Relaxed point defects in Hg2Cd2ZnTe5 (I-4m2)

Each is one defect in a periodic cell, named by the atoms that it adds and removes. Nearby atoms may have rearranged, and its site needn't be the most stable one. Unless it was free, the lattice is the bulk crystal's, which may come from another functional.

Na in place of one Cd atom (Cd9Hg10NaTe25Zn5, charge +1), relaxed in r2SCAN+rVV10:
50
Lattice="9.0716 4.5358 0 4.5358 -9.0716 0 2.2679 2.2679 -16.1781" pbc="T T T"
Zn 6.851 -2.131 -16.122
Zn 11.537 2.254 -16.1
Zn 11.374 -2.163 -16.046
Zn 15.337 -2.185 -15.863
Te 11.387 -4.51 -14.774
Te 6.78 0.151 -14.775
Te 11.386 4.595 -14.784
Te 6.841 -4.465 -14.745
Te 11.458 0.063 -14.618
Cd 9.14 -4.53 -13.097
Cd 9.074 0.049 -13.124
Cd 4.557 0.087 -13.083
Cd 9.09 4.541 -13.092
Cd 13.711 0.016 -12.953
Te 9.024 -2.237 -11.48
Te 13.614 -2.297 -11.386
Te 4.539 -2.183 -11.431
Te 4.481 2.306 -11.427
Te 9.054 2.29 -11.432
Hg 11.284 -2.303 -9.8
Hg 6.788 -2.222 -9.752
Hg 6.752 2.155 -9.836
Hg 11.329 2.319 -9.799
Hg 6.8 -6.931 -9.723
Te 6.731 -4.577 -8.17
Te 11.315 -4.635 -8.187
Te 11.205 0.009 -8.199
Te 2.341 -0.055 -8.011
Te 6.777 0.012 -8.026
Hg 9.038 -4.091 -6.742
Hg 4.405 -4.782 -6.622
Hg 9.056 4.312 -6.544
Hg 9.073 -0.048 -6.374
Hg 4.6 -0.212 -6.285
Te 13.28 -2.463 -5.01
Te 4.622 -2.591 -4.831
Te 8.943 -2.305 -4.666
Te 9.062 2.217 -4.691
Te 4.292 1.691 -4.141
Na 6.209 -6.282 -3.185
Cd 2.389 -2.273 -3.198
Cd 11.287 -2.161 -3.119
Cd 6.692 -2.304 -2.96
Cd 6.847 2.196 -2.983
Te 2.981 0.28 -2.037
Te 11.229 -4.476 -1.479
Te 11.444 0.083 -1.412
Te 7.083 -0.033 -1.342
Te 6.864 -4.421 -1.179
Zn 4.803 0.078 -0.073

Na in place of one Cd atom (Cd19Hg20NaTe50Zn10, charge -1), relaxed in r2SCAN+rVV10:
100
Lattice="13.6074 -4.5358 0 -4.5358 -13.6074 0 2.2679 2.2679 -16.1781" pbc="T T T"
Zn 2.234 -11.362 -16.168
Zn 11.371 -11.311 -16.171
Zn 2.238 -6.775 -16.166
Zn 11.35 -6.791 -16.172
Zn 2.272 -2.268 -16.164
Zn 6.796 -2.263 -16.173
Zn 2.298 2.25 -16.162
Te 6.808 -13.605 -14.76
Te 11.339 -13.6 -14.765
Te 2.263 -9.068 -14.77
Te 6.798 -9.075 -14.769
Te 6.808 -4.537 -14.769
Te 11.344 -4.521 -14.763
Te 11.326 -9.044 -14.746
Te 2.28 -4.517 -14.736
Te 2.255 -0.014 -14.736
Te 6.815 -0.018 -14.74
Cd 4.546 -13.615 -13.081
Cd 9.084 -13.61 -13.092
Cd -0.001 -9.074 -13.104
Cd 4.523 -9.065 -13.104
Cd 9.058 -9.068 -13.089
Cd -0.004 -4.536 -13.097
Cd 4.549 -4.521 -13.086
Cd 9.074 -4.54 -13.098
Cd 13.6 -4.544 -13.072
Cd 4.535 0.005 -13.092
Te 9.076 -15.874 -11.427
Te -0.003 -11.334 -11.434
Te 4.534 -11.33 -11.448
Te 9.073 -11.339 -11.436
Te 0 -6.806 -11.441
Te 4.545 -6.797 -11.444
Te 9.06 -6.802 -11.435
Te 13.603 -6.815 -11.421
Te 4.537 -2.26 -11.426
Te 9.085 -2.28 -11.435
Hg 2.267 -11.342 -9.756
Hg 6.796 -11.33 -9.767
Hg 11.343 -11.349 -9.755
Hg 2.273 -6.79 -9.771
Hg 11.328 -6.818 -9.757
Hg 6.812 -2.277 -9.763
Hg -2.263 -11.34 -9.735
Hg 6.799 -6.803 -9.748
Hg 2.268 -2.259 -9.746
Hg 11.345 -2.268 -9.743
Te 2.289 -13.621 -8.112
Te 6.794 -13.589 -8.111
Te -2.262 -9.063 -8.083
Te 2.295 -9.054 -8.121
Te 6.813 -9.07 -8.085
Te 11.343 -9.079 -8.086
Te 11.322 -4.553 -8.107
Te 2.266 -4.535 -8.088
Te 6.796 -4.538 -8.082
Te 2.267 -0.006 -8.082
Hg 0.027 -13.588 -6.423
Hg 4.539 -13.608 -6.417
Hg 9.051 -13.633 -6.418
Hg 0.034 -9.093 -6.427
Hg 4.535 -9.084 -6.417
Hg 9.077 -9.078 -6.406
Hg 0.001 -4.537 -6.401
Hg 4.529 -4.533 -6.406
Hg 9.073 -4.531 -6.415
Hg 13.582 -4.51 -6.416
Te 9.002 -15.875 -4.791
Te 0.096 -11.341 -4.808
Te 4.589 -11.343 -4.739
Te 9.104 -11.343 -4.746
Te -0.004 -6.812 -4.748
Te 4.532 -6.812 -4.742
Te 9.076 -6.8 -4.738
Te 0.008 -2.263 -4.748
Te 4.506 -2.266 -4.747
Te 9.028 -2.268 -4.74
Cd 6.791 -15.873 -3.113
Na -2.244 -11.342 -3.116
Cd 2.292 -11.347 -3.109
Cd 6.847 -11.348 -3.076
Cd 2.257 -6.828 -3.081
Cd 6.802 -6.807 -3.083
Cd 11.354 -6.778 -3.079
Cd 6.766 -2.255 -3.08
Cd 11.352 -11.35 -3.037
Cd 2.257 -2.258 -3.038
Te -2.272 -13.653 -1.359
Te 2.257 -13.604 -1.401
Te 6.816 -13.614 -1.408
Te 2.259 -9.088 -1.404
Te 6.809 -9.071 -1.41
Te -2.266 -9.028 -1.362
Te 11.346 -9.043 -1.409
Te 2.265 -4.561 -1.411
Te 6.795 -4.535 -1.417
Te 11.347 -4.519 -1.402
Zn 4.54 -13.612 -0.012
Zn 4.53 -9.073 -0.003
Zn 9.07 -4.527 -0.008

One Cd vacancy (Cd11Hg12Te30Zn6), relaxed in r2SCAN+rVV10:
59
Lattice="9.0716 -4.5358 0 9.0716 9.0716 0 -15.8753 2.2679 16.1781" pbc="T T T"
Te 4.549 -2.256 1.373
Te 9.066 -2.256 1.383
Te 4.537 2.268 1.38
Te 9.072 2.265 1.378
Te 13.623 2.254 1.378
Te 9.056 6.793 1.38
Cd 6.805 2.267 3.049
Cd 11.342 2.256 3.042
Cd 11.341 6.812 3.04
Cd 6.804 -2.285 3.068
Cd 2.273 2.265 3.059
Cd 6.801 6.811 3.081
Te 2.254 -0.008 4.749
Te 6.808 -0.005 4.741
Te 2.277 4.534 4.75
Te 11.344 4.536 4.725
Te -2.258 0.001 4.772
Te 6.798 4.527 4.753
Hg 4.541 -0.015 6.429
Hg 0.004 4.494 6.44
Hg 9.081 4.578 6.428
Hg 4.521 9.086 6.441
Hg 0.009 -0.002 6.501
Hg 4.539 4.531 6.467
Te 4.505 2.245 8.129
Te -4.542 2.269 8.143
Te 0.001 6.804 8.078
Te 4.558 6.816 8.127
Te 0.004 -2.276 8.154
Te 0 2.268 8.155
Hg -2.258 6.803 9.786
Hg 2.258 6.813 9.79
Hg -2.292 -2.081 9.892
Hg -2.298 2.102 9.879
Hg 2.291 2.089 9.906
Hg -6.777 2.447 9.887
Te -6.779 0.026 11.426
Te -2.298 4.514 11.424
Te 2.234 4.516 11.422
Te -2.24 9.097 11.417
Te -1.966 0.013 11.659
Te -7.113 4.528 11.673
Cd -4.431 0.016 12.999
Cd -4.642 4.524 13.004
Cd -4.536 9.074 13.066
Cd -9.048 0.103 13.152
Cd -0.03 4.438 13.156
Te -9.063 2.487 14.593
Te -9.078 6.585 14.59
Te -13.589 2.285 14.731
Te -4.535 2.268 14.733
Te -4.556 6.791 14.732
Te -0.001 6.807 14.716
Zn -11.24 2.274 16.074
Zn -6.885 2.267 16.067
Zn -2.184 2.265 16.066
Zn -6.905 6.802 16.075
Zn -2.273 6.801 16.138
Zn 2.272 6.806 16.14

One interstitial Ag atom (AgCd10Hg10Te25Zn5), relaxed in r2SCAN+rVV10 with the lattice free:
51
Lattice="9.0899 4.5454 -0.0009 4.5443 -9.0893 -0.0001 -20.45 6.8164 -16.3043" pbc="T T T"
Zn -15.925 2.27 -16.298
Zn -11.375 2.271 -16.3
Zn -6.833 2.267 -16.296
Zn -15.926 6.819 -16.295
Zn -11.384 6.815 -16.3
Te -11.373 0.001 -14.882
Te -15.914 4.542 -14.885
Te -11.379 4.543 -14.887
Te -6.845 4.543 -14.886
Te -11.386 9.085 -14.882
Cd -13.655 0.027 -13.23
Cd -9.107 -0.001 -13.203
Cd -13.648 4.539 -13.209
Cd -9.111 4.546 -13.209
Cd -9.104 9.06 -13.23
Te -4.561 2.271 -11.603
Te -9.034 -2.276 -11.539
Te -9.175 2.273 -11.538
Te -9.109 6.812 -11.541
Te -4.565 6.82 -11.542
Hg -2.216 2.247 -9.955
Hg -6.9 2.296 -9.951
Hg -6.838 6.813 -9.856
Hg -6.774 -2.259 -9.781
Hg -2.351 6.803 -9.791
Te -2.323 -0.006 -8.151
Ag -4.555 2.27 -8.158
Te -6.846 0.033 -8.139
Te 2.251 -0.002 -8.143
Te -6.807 4.546 -8.148
Te -2.286 4.512 -8.143
Hg 4.538 -0.058 -6.499
Hg -0.036 0.057 -6.497
Hg -0.023 4.545 -6.429
Hg 0.005 -4.485 -6.344
Hg -4.59 -0.064 -6.346
Te -0.019 -2.211 -4.754
Te 4.524 2.209 -4.755
Te 4.521 -2.271 -4.747
Te -4.565 2.27 -4.69
Te -0.016 2.271 -4.747
Cd 2.279 -6.816 -3.06
Cd 2.254 -2.271 -3.084
Cd 6.77 -2.276 -3.059
Cd 2.252 2.267 -3.084
Cd 6.799 2.27 -3.089
Te 6.798 -4.557 -1.406
Te 2.252 -4.536 -1.405
Te 2.253 -0.002 -1.405
Te 6.794 0.006 -1.408
Te 6.802 4.536 -1.409

One interstitial C atom (CCd16Hg16Te40Zn8), relaxed in r2SCAN+rVV10 with the lattice free:
81
Lattice="-9.0091 -0.0519 0.0281 -0.0521 -9.0092 -0.0311 -0.0992 0.1093 32.7343" pbc="T T T"
Zn -4.457 -0.065 0.014
Te -9.03 -6.886 1.376
Te -4.537 -6.819 1.427
Te -8.904 -2.371 1.384
Te -4.498 -2.326 1.432
Cd -2.183 -2.28 2.993
Cd -6.826 -7.063 3.106
Cd -2.281 -6.627 3.074
Cd -6.733 -2.242 3.202
Te -1.577 -8.988 4.48
Te -7.117 -4.676 4.624
Te -2.237 -4.438 4.837
Te -6.087 -0.116 4.922
Hg -4.721 -4.94 5.942
Hg -3.122 -0.808 6.44
Hg -8.229 -0.177 6.63
Hg -8.965 -4.597 6.808
Te -4.541 -6.957 7.992
Te -0.274 -6.909 8.184
Te -5.274 -3.076 8.209
C -3.903 -1.655 8.179
Te -0.199 -2.171 8.262
Hg -6.877 -6.754 9.569
Hg -2.832 -5.827 9.795
Hg -3.048 -0.84 9.899
Hg -7.338 -2.422 10.38
Te -6.758 -8.984 11.507
Te -2.37 -3.767 11.491
Te -6.929 -4.806 11.702
Te -2.305 -8.217 11.786
Cd -8.968 -8.986 13.248
Cd -0.276 -4.51 13.233
Cd -4.534 -4.401 13.184
Cd -4.574 -8.895 13.329
Te -4.61 -2.18 14.95
Te -0.094 -2.193 14.892
Te -0.153 -6.697 14.968
Te -4.651 -6.605 14.967
Zn -2.407 -6.688 16.395
Zn -6.897 -6.618 16.398
Zn -6.869 -2.167 16.379
Zn -2.34 -2.163 16.353
Te -6.897 -8.917 17.774
Te -2.4 -8.949 17.792
Te -6.87 -4.393 17.842
Te -2.347 -4.415 17.796
Cd -4.655 -8.952 19.478
Cd -0.126 -8.903 19.451
Cd -4.591 -4.421 19.494
Cd -0.111 -4.389 19.502
Te -4.617 -6.692 21.147
Te -0.116 -6.662 21.142
Te -4.603 -2.186 21.19
Te -0.086 -2.137 21.169
Hg -6.862 -6.716 22.847
Hg -2.365 -6.665 22.841
Hg -6.848 -2.202 22.897
Hg -2.337 -2.156 22.858
Te -6.863 -8.959 24.543
Te -2.36 -8.924 24.516
Te -6.865 -4.472 24.547
Te -2.343 -4.42 24.529
Hg -4.6 -4.453 26.203
Hg -4.543 0.05 26.245
Hg -9.105 -4.475 26.253
Hg -9.064 0.033 26.257
Te -9.112 -6.733 27.931
Te -4.583 -6.703 27.896
Te -9.085 -2.224 27.944
Te -4.577 -2.213 27.913
Cd -6.833 -6.734 29.566
Cd -2.347 -6.688 29.595
Cd -6.819 -2.197 29.602
Cd -2.331 -2.218 29.593
Te -6.789 -4.479 31.247
Te -2.303 -4.454 31.303
Te -6.809 0.042 31.303
Te -2.336 0.04 31.273
Zn -9.005 -4.517 32.702
Zn -4.571 -4.464 32.72
Zn -9.087 -0.009 32.702

One interstitial Fe atom (Cd16FeHg16Te40Zn8, net moment 3.8 μB), relaxed in r2SCAN+rVV10 with the lattice free:
81
Lattice="-9.0906 -0.0035 -0.0068 -0.0035 -9.0742 -0.0216 0.0243 0.0771 32.3568" pbc="T T T"
Zn -4.563 -0.041 0.008
Te -4.532 -6.855 1.426
Te -0.027 -6.856 1.395
Te -4.53 -2.352 1.369
Te -0.006 -2.319 1.418
Cd -6.84 -6.691 3.02
Cd -6.779 -2.371 3.023
Cd -2.247 -6.911 3.123
Cd -2.285 -2.315 3.073
Te -6.827 -0.01 4.598
Te -2.293 -4.599 4.744
Te -6.975 -4.536 4.797
Te -2.523 -0.101 4.784
Hg -0.046 -0.589 5.997
Hg -4.645 -4.703 6.302
Hg -0.178 -4.72 6.605
Hg -5.104 -0.034 6.764
Hg -2.261 -8.988 8.075
Te -8.965 -7.031 8.086
Te -4.508 -2.423 8.135
Te -4.433 -6.766 8.193
Te -0.037 -2.391 8.195
Fe -2.285 -2.084 9.636
Hg -6.739 -6.672 9.788
Hg -6.761 -2.275 9.788
Hg -1.777 -6.618 10.198
Te -6.786 -9.04 11.399
Te -2.273 -4.155 11.351
Te -6.844 -4.491 11.53
Te -2.21 -0.066 11.458
Cd -4.525 -9.027 13.063
Cd -4.508 -4.455 13.092
Cd -0.072 -4.413 13.128
Cd -9.019 0.018 13.12
Te -4.501 -6.746 14.719
Te -0.003 -6.739 14.72
Te -9.058 -2.202 14.833
Te -4.509 -2.204 14.784
Zn -6.799 -6.728 16.119
Zn -2.25 -6.758 16.17
Zn -6.768 -2.214 16.212
Zn -2.257 -2.201 16.22
Te -6.794 -8.991 17.558
Te -2.258 -9.008 17.602
Te -6.787 -4.497 17.589
Te -2.25 -4.493 17.594
Cd -9.058 -9.014 19.243
Cd -4.541 -9.002 19.258
Cd -9.067 -4.493 19.254
Cd -4.518 -4.501 19.267
Te -9.069 -6.758 20.916
Te -4.524 -6.754 20.937
Te -9.062 -2.22 20.908
Te -4.53 -2.219 20.909
Hg -6.805 -6.75 22.598
Hg -2.244 -6.763 22.606
Hg -6.795 -2.233 22.592
Hg -2.254 -2.215 22.576
Te -6.803 -4.49 24.27
Te -2.25 -4.482 24.255
Te -6.795 0.036 24.262
Te -2.253 0.033 24.274
Hg -4.519 -4.497 25.919
Hg 0.009 -4.487 25.936
Hg -9.065 0.023 25.92
Hg -4.531 0.039 25.933
Te -4.529 -6.77 27.594
Te 0.018 -6.777 27.586
Te -4.531 -2.233 27.608
Te 0.02 -2.228 27.624
Cd -6.808 -6.777 29.239
Cd -2.25 -6.783 29.239
Cd -6.796 -2.244 29.27
Cd -2.263 -2.22 29.263
Te -6.81 -4.522 30.933
Te -2.255 -4.51 30.908
Te -6.8 0.03 30.942
Te -2.261 0.037 30.955
Zn -4.521 -4.545 32.315
Zn -0.004 -4.504 32.339
Zn 0.02 0.023 32.353

One interstitial S atom (Cd16Hg16STe40Zn8), relaxed in r2SCAN+rVV10 with the lattice free:
81
Lattice="-9.0535 -0.0292 -0.006 -0.0292 -9.0558 -0.0041 0.0216 0.0146 32.6693" pbc="T T T"
Te -4.585 -6.804 1.391
Te -0.025 -6.797 1.405
Te -9.033 -2.268 1.376
Te -4.591 -2.268 1.41
Cd -2.322 -6.866 3.046
Cd -2.277 -2.26 2.985
Cd -6.832 -6.854 3.099
Cd -6.839 -2.277 3.146
Te -2.186 -4.536 4.618
Te -2.207 -0.054 4.724
Te -6.66 -9.072 4.812
Te -6.858 -4.576 4.768
Hg -4.441 -4.269 6.177
Hg -8.97 -8.889 6.329
Hg -0.054 -4.466 6.504
Hg -4.325 -9.004 6.597
Te -4.379 -6.583 7.992
Te -0.318 -6.747 8.129
Te -4.768 -2.269 8.099
Te -0.159 -2.165 8.068
Hg -6.869 -7.077 9.141
Hg -2.486 -2.349 9.672
Hg -2.569 -6.887 10.149
Hg -7.372 -2.798 10.054
Te -6.079 -0.348 10.57
Te -6.87 -5.043 11.496
Te -2.301 -4.477 11.566
Te -2.238 -0.148 11.645
S -6.759 -8.436 12.691
Cd -0.009 -4.625 13.249
Cd -4.631 -4.536 13.169
Cd -0.028 0.003 13.396
Cd -4.387 -9.004 13.573
Te -9.04 -2.372 14.936
Te -4.519 -2.349 14.977
Te -0.052 -6.764 15.074
Te -4.454 -6.649 15.08
Zn -6.78 -6.778 16.401
Zn -6.79 -2.288 16.391
Zn -2.239 -2.315 16.39
Zn -2.251 -6.706 16.545
Te -6.771 -0.013 17.795
Te -2.252 -0.02 17.809
Te -6.789 -4.527 17.853
Te -2.235 -4.467 17.953
Cd -9.039 -0.02 19.473
Cd -4.513 -0.024 19.488
Cd -9.004 -4.517 19.585
Cd -4.548 -4.51 19.552
Te -4.521 -6.813 21.161
Te -0.009 -6.8 21.177
Te -9.008 -2.237 21.207
Te -4.544 -2.246 21.208
Hg -6.787 -6.828 22.825
Hg -2.251 -2.243 22.831
Hg -2.271 -6.781 22.868
Hg -6.777 -2.244 22.94
Te -2.274 -9.05 24.532
Te -6.797 -4.561 24.522
Te -2.26 -4.506 24.517
Te -6.789 -9.034 24.576
Hg -4.509 -9.048 26.236
Hg -0.025 -9.027 26.216
Hg -4.529 -4.521 26.178
Hg -0.006 -4.512 26.203
Te -4.516 -6.769 27.888
Te -0.021 -6.765 27.898
Te -4.513 -2.274 27.888
Te 0.003 -2.249 27.886
Cd -6.793 -6.786 29.525
Cd -6.785 -2.272 29.539
Cd -2.273 -6.77 29.579
Cd -2.254 -2.258 29.559
Te -6.801 -9.053 31.194
Te -6.787 -4.535 31.218
Te -2.254 0.007 31.238
Te -2.258 -4.508 31.257
Zn -9.053 -9.051 32.618
Zn -4.559 -9.053 32.64
Zn -9.036 -4.539 32.656
Zn -4.536 -4.513 32.654

One interstitial F atom (Cd16FHg16Te40Zn8), relaxed in r2SCAN+rVV10 with the lattice free:
81
Lattice="-9.0715 0 -0.0003 0 -9.0575 0 0.0011 0 32.427" pbc="T T T"
Zn -3.954 -0.003 0.403
Te -9.064 -6.79 1.377
Te -4.618 -6.694 1.421
Te -4.618 -2.37 1.421
Te -9.064 -2.273 1.377
F -2.448 -0.003 1.747
Cd -2.295 -7.011 3.002
Cd -2.295 -2.053 3.002
Cd -6.861 -6.752 3.1
Cd -6.861 -2.312 3.1
Te -2.245 -4.532 4.583
Te -6.785 -0.003 4.748
Te -6.838 -4.532 4.826
Te -2.254 -0.003 4.962
Hg -4.418 -4.532 6.292
Hg -0.14 -4.532 6.384
Hg -8.984 -0.003 6.495
Hg -4.583 -0.003 6.518
Te -9.063 -6.764 8.128
Te -4.554 -6.737 8.103
Te -9.063 -2.3 8.128
Te -4.554 -2.326 8.103
Hg -2.284 -6.814 9.752
Hg -6.8 -6.746 9.792
Hg -6.8 -2.318 9.792
Hg -2.284 -2.249 9.752
Te -2.27 -4.532 11.44
Te -6.801 -0.003 11.424
Te -6.803 -4.532 11.522
Te -2.277 -0.003 11.456
Cd -4.503 -4.532 13.135
Cd -0.035 -4.532 13.133
Cd -9.061 -0.003 13.094
Cd -4.552 -0.003 13.109
Te -4.536 -6.804 14.798
Te -0.005 -6.807 14.792
Te -4.536 -2.26 14.798
Te -0.005 -2.257 14.792
Zn -6.809 -6.799 16.207
Zn -2.269 -6.803 16.212
Zn -6.809 -2.265 16.207
Zn -2.269 -2.261 16.212
Te -6.809 -4.532 17.621
Te -2.268 -4.532 17.624
Te -6.806 -0.003 17.633
Te -2.268 -0.003 17.635
Cd -4.54 -4.532 19.291
Cd 0.001 -4.532 19.3
Cd -4.534 -0.003 19.303
Cd -0.002 -0.003 19.307
Te -4.547 -6.793 20.959
Te -0.014 -6.795 20.966
Te -4.547 -2.271 20.959
Te -0.014 -2.269 20.966
Hg -6.819 -6.827 22.64
Hg -2.288 -6.767 22.646
Hg -2.288 -2.297 22.646
Hg -6.819 -2.236 22.64
Te -6.781 -4.532 24.273
Te -2.248 -4.532 24.34
Te -6.791 -0.003 24.334
Te -2.275 -0.003 24.283
Hg -9 -4.532 25.986
Hg -4.541 -4.532 25.988
Hg -4.491 -0.003 26.013
Hg -0.024 -0.003 25.973
Te -0.005 -6.798 27.639
Te -0.005 -2.265 27.639
Te -4.581 -6.79 27.659
Te -4.581 -2.274 27.659
Cd -2.292 -6.759 29.292
Cd -2.292 -2.305 29.292
Cd -6.849 -6.911 29.373
Cd -6.849 -2.153 29.373
Te -6.839 -4.532 30.897
Te -2.162 -0.003 30.889
Te -2.275 -4.532 31.003
Te -6.654 -0.003 31.11
Zn -4.603 -4.532 32.343
Zn -8.996 -0.003 32.343
Zn -9.034 -4.532 32.419
